Relaxed structures from a DFT study of an N dangling bond (backed by two Si) near the interface of Si3N4 on the polar faces of GaN

They can include metastable forms and reference structures, such as a clean host or a free molecule. Learned potentials proposed many of the starting structures, and made any amorphous part.

A reaction's end (Ga75H22N146Si50, net moment 1 μB), relaxed in HSE06:
293
Lattice="11.4786 0 0 -0.4415 11.4701 0 -0.2932 -0.2245 23.9293" pbc="T T T"
H 7.246 10.296 0.021
N 10.161 1.228 0.443
N 0.029 6.626 0.536
N 9.183 4.402 0.681
N 6.994 1.962 0.814
N 3.839 2.711 0.835
N 0.762 3.563 0.831
N 6.132 4.977 0.759
N 2.166 8.854 0.835
N 10.538 9.633 0.789
N 4.304 11.084 0.775
N 1.686 0.429 0.858
N 3.056 5.773 0.881
N 8.306 7.354 0.926
N 5.265 8.075 0.898
N 7.418 10.398 1.009
Ga 8.739 2.496 1.251
Ga 10.135 7.837 1.349
Ga 9.231 10.969 1.318
Ga 6.53 0.267 1.448
Ga 0.403 1.678 1.358
Ga 5.691 3.17 1.407
Ga 10.951 4.872 1.412
Ga 4.753 6.258 1.415
Ga 1.78 7.026 1.364
Ga 0.841 10.179 1.393
Ga 3.376 0.898 1.451
Ga 2.582 4.079 1.463
Ga 7.846 5.558 1.454
Ga 3.917 9.334 1.492
Ga 7 8.611 1.561
N 0.354 1.739 3.336
N 8.798 2.502 3.269
N 10.967 4.829 3.334
N 10.106 7.843 3.312
N 9.22 10.935 3.298
N 6.533 0.191 3.401
N 3.476 0.944 3.403
N 5.654 3.258 3.367
N 2.569 3.997 3.406
N 7.875 5.546 3.376
N 4.816 6.313 3.385
N 1.691 7.086 3.351
N 3.91 9.36 3.411
N 0.814 10.119 3.365
N 7.003 8.609 3.464
Ga 1.682 0.448 3.983
Ga 10.091 1.234 3.99
Ga 7.012 1.992 3.954
Ga 3.901 2.73 4.026
Ga 0.802 3.506 3.995
Ga 9.211 4.265 3.979
Ga 6.103 5.026 4.019
Ga 3.024 5.802 3.977
Ga -0.052 6.597 4.015
Ga 8.351 7.33 4.016
Ga 2.122 8.858 4.021
Ga 10.53 9.643 3.976
Ga 7.456 10.424 4.007
Ga 5.229 8.079 4.057
Ga 4.344 11.153 4.055
N 7.008 1.983 5.927
N 9.215 4.271 5.931
N 3.022 5.801 5.944
N 10.528 9.643 5.935
N 1.688 0.453 5.957
N 10.092 1.219 5.954
N 3.902 2.738 5.976
N 0.808 3.507 5.951
N 6.116 5.028 5.96
N -0.066 6.578 5.961
N 8.343 7.339 5.957
N 5.227 8.091 5.991
N 2.13 8.871 5.969
N 7.454 10.41 5.959
N 4.343 11.155 5.998
Ga 6.56 0.205 6.597
Ga 3.446 0.961 6.618
Ga 0.38 1.727 6.619
Ga 8.762 2.489 6.582
Ga 5.674 3.239 6.589
Ga 2.577 4.02 6.595
Ga 10.979 4.784 6.589
Ga 7.884 5.548 6.563
Ga 4.784 6.295 6.597
Ga 1.713 7.08 6.591
Ga 10.103 7.873 6.599
Ga 7.004 8.62 6.576
Ga 3.895 9.367 6.611
Ga 0.809 10.147 6.616
Ga 9.216 10.907 6.609
N 8.759 2.493 8.536
N 5.668 3.232 8.541
N 10.992 4.786 8.541
N 7.881 5.56 8.5
N 4.789 6.284 8.544
N 1.718 7.083 8.533
N 10.109 7.899 8.549
N 6.997 8.623 8.52
N 6.549 0.19 8.559
N 3.447 0.961 8.574
N 0.389 1.723 8.592
N 2.578 4.015 8.554
N 3.893 9.352 8.55
N 0.816 10.143 8.588
N 9.214 10.904 8.57
Ga 9.206 4.296 9.127
Ga -0.053 6.597 9.135
Ga 8.334 7.35 9.12
Ga 5.234 8.077 9.139
Ga 10.086 1.224 9.191
Ga 6.993 1.975 9.186
Ga 3.898 2.746 9.212
Ga 0.835 3.51 9.235
Ga 6.128 5.012 9.155
Ga 3.014 5.795 9.196
Ga 2.134 8.854 9.218
Ga 7.443 10.393 9.187
Ga 4.32 11.136 9.174
Ga 1.707 0.437 9.276
Ga 10.546 9.674 9.281
N 8.345 7.371 11.035
N 10.063 1.238 11.132
N 9.201 4.334 11.052
N 6.143 4.977 11.106
N 3.006 5.798 11.143
N -0.059 6.631 11.055
N 5.247 8.04 11.076
N 4.281 11.085 11.111
N 6.994 1.957 11.155
N 3.897 2.751 11.167
N 0.831 3.523 11.23
N 2.146 8.828 11.176
N 7.429 10.388 11.158
N 1.718 0.42 11.255
N 10.554 9.736 11.315
Ga 10.965 4.862 11.646
Ga 6.477 0.152 11.716
Ga 8.774 2.559 11.697
Ga 7.873 5.617 11.713
Ga 4.799 6.244 11.704
Ga 10.091 7.89 11.731
Ga 6.999 8.579 11.704
Ga 3.932 9.274 11.746
Ga 0.354 1.707 11.84
Ga 5.667 3.211 11.773
Ga 1.675 7.047 11.814
Ga 3.49 0.956 11.856
Ga 2.606 4.047 11.917
Ga 9.129 10.995 11.86
Ga 0.929 10.099 12.004
H 3.736 1.104 13.439
H 0.215 1.511 13.383
N 6.108 0.006 13.55
N 8.949 2.944 13.551
N 10.807 5.192 13.579
N 8.091 5.764 13.628
N 5.019 6.085 13.6
N 9.995 7.807 13.628
N 6.982 8.265 13.593
N 1.399 7.125 13.737
N 4.058 8.667 13.74
N 2.948 4.27 13.794
N 9.027 -0.009 13.937
N 5.574 3.121 13.871
H -0.007 4.528 14.002
N 1.566 9.807 13.958
H 6.541 3.378 14.098
Si 9.168 4.567 14.068
Si 8.4 7.404 14.149
H 4.266 9.6 14.124
Si 5.494 7.594 14.192
Si -0.219 6.829 14.262
Si 4.548 4.637 14.355
H 0.466 2.64 14.459
Si 2.382 8.331 14.479
H 9.324 10.966 14.485
Si 5.611 1.331 14.586
Si 6.961 11.173 14.621
Si 8.844 1.707 14.711
N 0.566 3.385 15.151
N 7.266 1.365 15.286
Si 2.183 3.905 15.269
Si 0.899 10.588 15.255
N 1.526 0.794 15.511
N 9.247 4.337 15.734
N 10.676 10.639 15.678
N 3.371 2.733 15.845
N 4.661 0.457 15.901
N 10.108 1.831 15.906
N 5.692 7.637 15.904
N 8.466 7.847 15.855
N 6.589 10.166 15.925
N -0.393 6.78 16.012
N 4.675 4.832 16.085
Si 10.634 3.449 16.168
N 2.804 8.033 16.168
Si -0.095 0.795 16.282
Si 3.026 1.172 16.279
H 9.102 5.127 16.346
H 7.052 4.094 16.355
N 1.939 5.247 16.4
Si 7.035 8.579 16.436
Si 9.803 7.576 16.896
Si 4.376 7.919 16.898
N 1.288 10.016 16.894
Si 5.272 10.858 16.916
Si 4.529 3.338 16.982
H 6.394 2.033 17.073
Si 3.429 5.39 17.206
Si 0.486 5.744 17.153
Si -0.363 10.189 17.297
N 4.245 9.569 17.52
N 11.073 4.202 17.614
Si 2.512 9.154 17.597
N 5.664 2.331 17.723
H 6.806 6.052 17.847
N 2.588 1.349 17.924
N 10.3 8.906 17.935
N -0.143 0.305 18.003
N 9.4 6.422 18.087
N 4.056 6.692 18.101
N 6.841 0.111 18.174
N 3.493 3.998 18.203
N 7.082 8.761 18.15
H 2.037 0.61 18.331
N 0.601 6.74 18.585
H 8.738 2.135 18.682
Si 7.929 5.985 18.796
Si 2.675 2.72 18.939
Si 7.366 10.353 18.876
Si 10.063 3.882 19.048
N 9.652 2.201 19.118
Si 5.894 1.265 19.155
N 8.356 4.419 19.337
N 2.11 8.838 19.331
Si 10.366 0.677 19.418
Si 10.567 6.505 19.374
N 8.976 10.666 19.495
Si 10.107 9.29 19.635
Si 6.503 8.116 19.715
Si 4.275 6.268 19.82
Si 1.602 7.258 19.934
N 4.977 -0.081 19.955
N 1.305 3.022 19.968
N 3.822 2.279 20.116
N 10.931 4.97 20.073
N 5.426 4.894 20.174
N 7.499 6.851 20.247
N 2.563 5.853 20.268
N 9.895 7.767 20.315
N 4.896 7.916 20.267
N 6.64 9.744 20.314
N 6.399 2.471 20.362
Si 7.111 4.037 20.435
N 2.139 0.311 20.503
Si 1.126 4.65 20.61
N -0.026 9.882 20.583
Si 1.719 10.055 20.572
Si 3.773 0.72 20.8
Si 4.897 3.354 20.755
Si 4.782 9.729 20.799
N 10.992 0.927 21.136
Si 1.132 1.593 21.052
H -0.383 10.694 21.099
N 0.694 7.354 21.545
Si 8.691 7.364 21.467
H 0.149 8.213 21.495
N 3.14 9.878 21.667
Si 7.263 10.083 21.912
N 8.371 0.269 22.151
N 7.363 4.294 22.172
N 0.772 4.822 22.319
N 8.2 8.733 22.32
N 4.518 3.623 22.412
N 9.544 6.018 22.358
N 5.531 10.138 22.398
H 7.569 0.813 22.483
N 4.073 0.929 22.474
Si 9.808 1.249 22.503
N 1.676 2.294 22.536
N 10.121 3.024 22.523
H 5.488 6.108 22.56
Si -0.169 6.226 22.64
Si 8.969 4.388 22.835
Si 5.786 4.712 22.937
Si 3.427 2.397 23.043
Si 0.379 3.344 23.039
Si 4.054 10.819 22.954
H 1.929 8.632 23.745
H 10.176 9.392 23.699
H 7.962 7.289 23.847
H 5.013 7.905 23.81

A reaction's end (Ga75H20N146Si50, net moment 1 μB), relaxed in HSE06:
291
Lattice="11.4786 0 0 -0.4415 11.4701 0 -0.2932 -0.2245 23.9293" pbc="T T T"
H 7.247 10.305 0.023
N 10.159 1.235 0.45
N 0.03 6.634 0.54
N 9.185 4.409 0.687
N 6.994 1.968 0.817
N 3.841 2.716 0.835
N 0.763 3.569 0.838
N 6.133 4.983 0.758
N 2.166 8.86 0.837
N 10.537 9.639 0.792
N 4.304 11.09 0.773
N 1.684 0.434 0.86
N 3.056 5.779 0.885
N 8.306 7.361 0.928
N 5.265 8.081 0.899
N 7.417 10.405 1.011
Ga 8.737 2.505 1.258
Ga 9.229 10.974 1.323
Ga 6.529 0.273 1.449
Ga 0.404 1.684 1.363
Ga 5.691 3.177 1.408
Ga 10.952 4.879 1.416
Ga 4.755 6.263 1.415
Ga 1.781 7.032 1.368
Ga 10.134 7.842 1.353
Ga 0.84 10.184 1.395
Ga 3.376 0.903 1.451
Ga 2.584 4.085 1.467
Ga 7.845 5.565 1.457
Ga 3.917 9.34 1.493
Ga 6.999 8.617 1.562
N 0.353 1.744 3.34
N 8.797 2.507 3.273
N 10.967 4.835 3.338
N 10.105 7.848 3.315
N 9.218 10.94 3.301
N 6.532 0.196 3.402
N 3.475 0.949 3.403
N 5.653 3.263 3.369
N 2.569 4.001 3.409
N 7.874 5.551 3.378
N 4.816 6.318 3.386
N 1.69 7.091 3.354
N 3.909 9.366 3.412
N 0.813 10.124 3.367
N 7.002 8.614 3.466
Ga 1.682 0.453 3.985
Ga 10.09 1.239 3.994
Ga 7.011 1.997 3.956
Ga 3.901 2.735 4.028
Ga 0.802 3.512 3.998
Ga 9.21 4.271 3.982
Ga 6.102 5.031 4.021
Ga 3.024 5.807 3.979
Ga -0.053 6.603 4.018
Ga 8.35 7.336 4.018
Ga 2.121 8.863 4.023
Ga 10.529 9.648 3.979
Ga 7.454 10.429 4.009
Ga 5.228 8.084 4.058
Ga 4.343 11.158 4.056
N 7.006 1.987 5.93
N 9.213 4.275 5.934
N 3.02 5.805 5.946
N 10.526 9.647 5.938
N 1.686 0.457 5.96
N 10.091 1.223 5.957
N 3.901 2.742 5.978
N 0.807 3.511 5.954
N 6.114 5.032 5.962
N -0.068 6.582 5.964
N 8.341 7.344 5.959
N 5.225 8.095 5.992
N 2.129 8.875 5.971
N 7.452 10.414 5.961
N 4.342 11.159 6
Ga 6.558 0.209 6.599
Ga 3.445 0.965 6.621
Ga 0.378 1.731 6.622
Ga 8.761 2.493 6.585
Ga 5.672 3.243 6.591
Ga 2.576 4.024 6.598
Ga 10.978 4.788 6.591
Ga 7.883 5.552 6.565
Ga 4.782 6.299 6.599
Ga 1.711 7.084 6.593
Ga 10.101 7.877 6.602
Ga 7.002 8.624 6.578
Ga 3.893 9.37 6.612
Ga 0.807 10.151 6.619
Ga 9.214 10.911 6.611
N 8.756 2.495 8.538
N 5.665 3.235 8.543
N 10.99 4.789 8.543
N 7.878 5.563 8.502
N 4.786 6.287 8.546
N 1.715 7.086 8.535
N 6.995 8.626 8.522
N 6.546 0.193 8.561
N 3.444 0.964 8.576
N 0.387 1.727 8.595
N 2.576 4.018 8.556
N 10.107 7.902 8.552
N 3.891 9.355 8.551
N 0.814 10.146 8.59
N 9.212 10.907 8.572
Ga 9.203 4.298 9.128
Ga -0.056 6.599 9.138
Ga 8.332 7.352 9.122
Ga 5.232 8.08 9.141
Ga 10.084 1.227 9.193
Ga 6.991 1.977 9.188
Ga 3.895 2.749 9.214
Ga 0.832 3.513 9.238
Ga 6.126 5.015 9.156
Ga 3.011 5.798 9.199
Ga 2.132 8.857 9.219
Ga 7.441 10.396 9.19
Ga 4.317 11.139 9.176
Ga 1.705 0.44 9.279
Ga 10.544 9.677 9.284
N 8.342 7.373 11.037
N 10.061 1.24 11.133
N 9.197 4.335 11.052
N 6.14 4.979 11.108
N 3.003 5.8 11.145
N -0.063 6.631 11.058
N 5.244 8.041 11.077
N 4.278 11.087 11.113
N 6.991 1.958 11.156
N 3.894 2.754 11.169
N 0.828 3.526 11.234
N 2.143 8.829 11.176
N 7.426 10.391 11.16
N 1.715 0.424 11.259
N 10.551 9.738 11.318
Ga 6.473 0.154 11.718
Ga 8.772 2.56 11.698
Ga 10.959 4.863 11.65
Ga 7.87 5.618 11.714
Ga 4.796 6.245 11.706
Ga 10.088 7.892 11.733
Ga 6.996 8.581 11.705
Ga 3.929 9.275 11.747
Ga 0.351 1.71 11.843
Ga 5.664 3.213 11.774
Ga 1.672 7.048 11.815
Ga 3.487 0.958 11.859
Ga 2.603 4.049 11.922
Ga 9.125 10.998 11.863
Ga 0.927 10.101 12.002
H 3.738 1.11 13.443
H 0.21 1.521 13.388
N 6.102 0.006 13.552
N 8.946 2.944 13.55
N 10.796 5.189 13.584
N 8.083 5.763 13.629
N 5.014 6.085 13.601
N 9.991 7.804 13.63
N 6.979 8.265 13.594
N 1.394 7.125 13.738
N 4.055 8.665 13.74
N 2.945 4.269 13.801
N 9.021 -0.003 13.938
N 5.571 3.121 13.871
H -0.017 4.526 14.007
N 1.57 9.809 13.952
H 6.54 3.374 14.091
Si 9.155 4.565 14.077
Si 8.396 7.403 14.149
H 4.263 9.599 14.124
Si 5.491 7.594 14.193
Si -0.224 6.825 14.263
Si 4.548 4.635 14.359
H 0.451 2.654 14.464
Si 2.38 8.33 14.478
H 9.319 10.971 14.484
Si 5.603 1.331 14.587
Si 6.956 11.177 14.622
Si 8.835 1.714 14.717
N 0.554 3.393 15.162
Si 0.902 10.593 15.244
N 7.257 1.37 15.286
Si 2.176 3.904 15.274
N 1.526 0.799 15.505
N 9.207 4.32 15.742
N 10.676 10.642 15.654
N 3.369 2.738 15.85
N 4.656 0.461 15.905
N 10.098 1.833 15.917
N 5.688 7.64 15.903
N 8.462 7.841 15.856
N 6.585 10.166 15.922
N -0.395 6.77 16.012
N 4.701 4.826 16.088
Si 10.612 3.456 16.175
N 2.8 8.034 16.168
Si -0.097 0.798 16.266
Si 3.022 1.177 16.282
H 9.034 5.099 16.36
N 1.946 5.245 16.407
Si 7.033 8.579 16.435
Si 9.8 7.565 16.894
Si 4.373 7.924 16.898
N 1.28 10.019 16.886
Si 5.271 10.86 16.917
Si 4.538 3.336 16.984
H 6.434 2.063 17.076
Si 3.444 5.389 17.203
Si 0.49 5.742 17.156
Si -0.376 10.183 17.273
N 4.239 9.572 17.517
N 11.063 4.199 17.621
Si 2.506 9.159 17.59
N 5.691 2.35 17.718
H 6.821 6.029 17.848
N 2.578 1.36 17.924
N 10.298 8.901 17.925
N -0.164 0.297 17.978
N 9.407 6.421 18.095
N 4.062 6.695 18.1
N 7.083 8.761 18.149
N 6.84 0.105 18.167
N 3.506 4.002 18.204
H 2.039 0.618 18.341
N 0.611 6.75 18.58
Si 7.939 5.978 18.805
Si 2.686 2.73 18.941
Si 7.368 10.356 18.872
Si 5.919 1.274 19.147
Si 10.085 3.897 19.082
N 9.8 2.22 19.321
N 8.379 4.416 19.349
N 2.109 8.849 19.327
Si 10.381 0.648 19.409
Si 10.579 6.517 19.374
N 8.981 10.653 19.496
Si 10.109 9.287 19.625
Si 6.508 8.119 19.715
Si 4.287 6.271 19.82
N 4.985 -0.075 19.95
Si 1.61 7.268 19.933
N 1.337 3.048 19.985
N 3.838 2.281 20.108
N 10.957 4.994 20.086
N 5.438 4.896 20.174
N 7.505 6.855 20.248
N 2.573 5.867 20.274
N 9.902 7.772 20.317
N 4.902 7.92 20.265
N 6.646 9.748 20.314
N 6.406 2.467 20.37
Si 7.13 4.019 20.437
N 2.139 0.326 20.504
Si 1.151 4.669 20.623
N -0.024 9.893 20.57
Si 1.723 10.068 20.567
Si 3.781 0.726 20.795
Si 4.908 3.357 20.753
Si 4.788 9.738 20.794
Si 1.14 1.618 21.048
N 10.985 0.945 21.138
H -0.39 10.681 21.112
N 0.702 7.364 21.548
Si 8.696 7.369 21.468
H 0.154 8.221 21.496
N 3.143 9.889 21.66
Si 7.265 10.086 21.913
N 8.371 0.272 22.159
N 7.371 4.292 22.175
N 0.782 4.831 22.331
N 8.204 8.737 22.321
N 4.521 3.628 22.41
N 9.549 6.024 22.361
N 5.533 10.142 22.396
H 7.561 0.82 22.464
N 4.076 0.935 22.472
Si 9.798 1.26 22.519
N 1.677 2.299 22.543
N 10.126 3.033 22.532
H 5.498 6.113 22.558
Si -0.164 6.234 22.643
Si 8.973 4.395 22.841
Si 5.791 4.716 22.934
Si 3.431 2.403 23.044
Si 0.383 3.353 23.047
Si 4.056 10.826 22.951
H 1.927 8.636 23.747
H 10.171 9.397 23.703
H 7.963 7.296 23.849
H 5.013 7.91 23.811
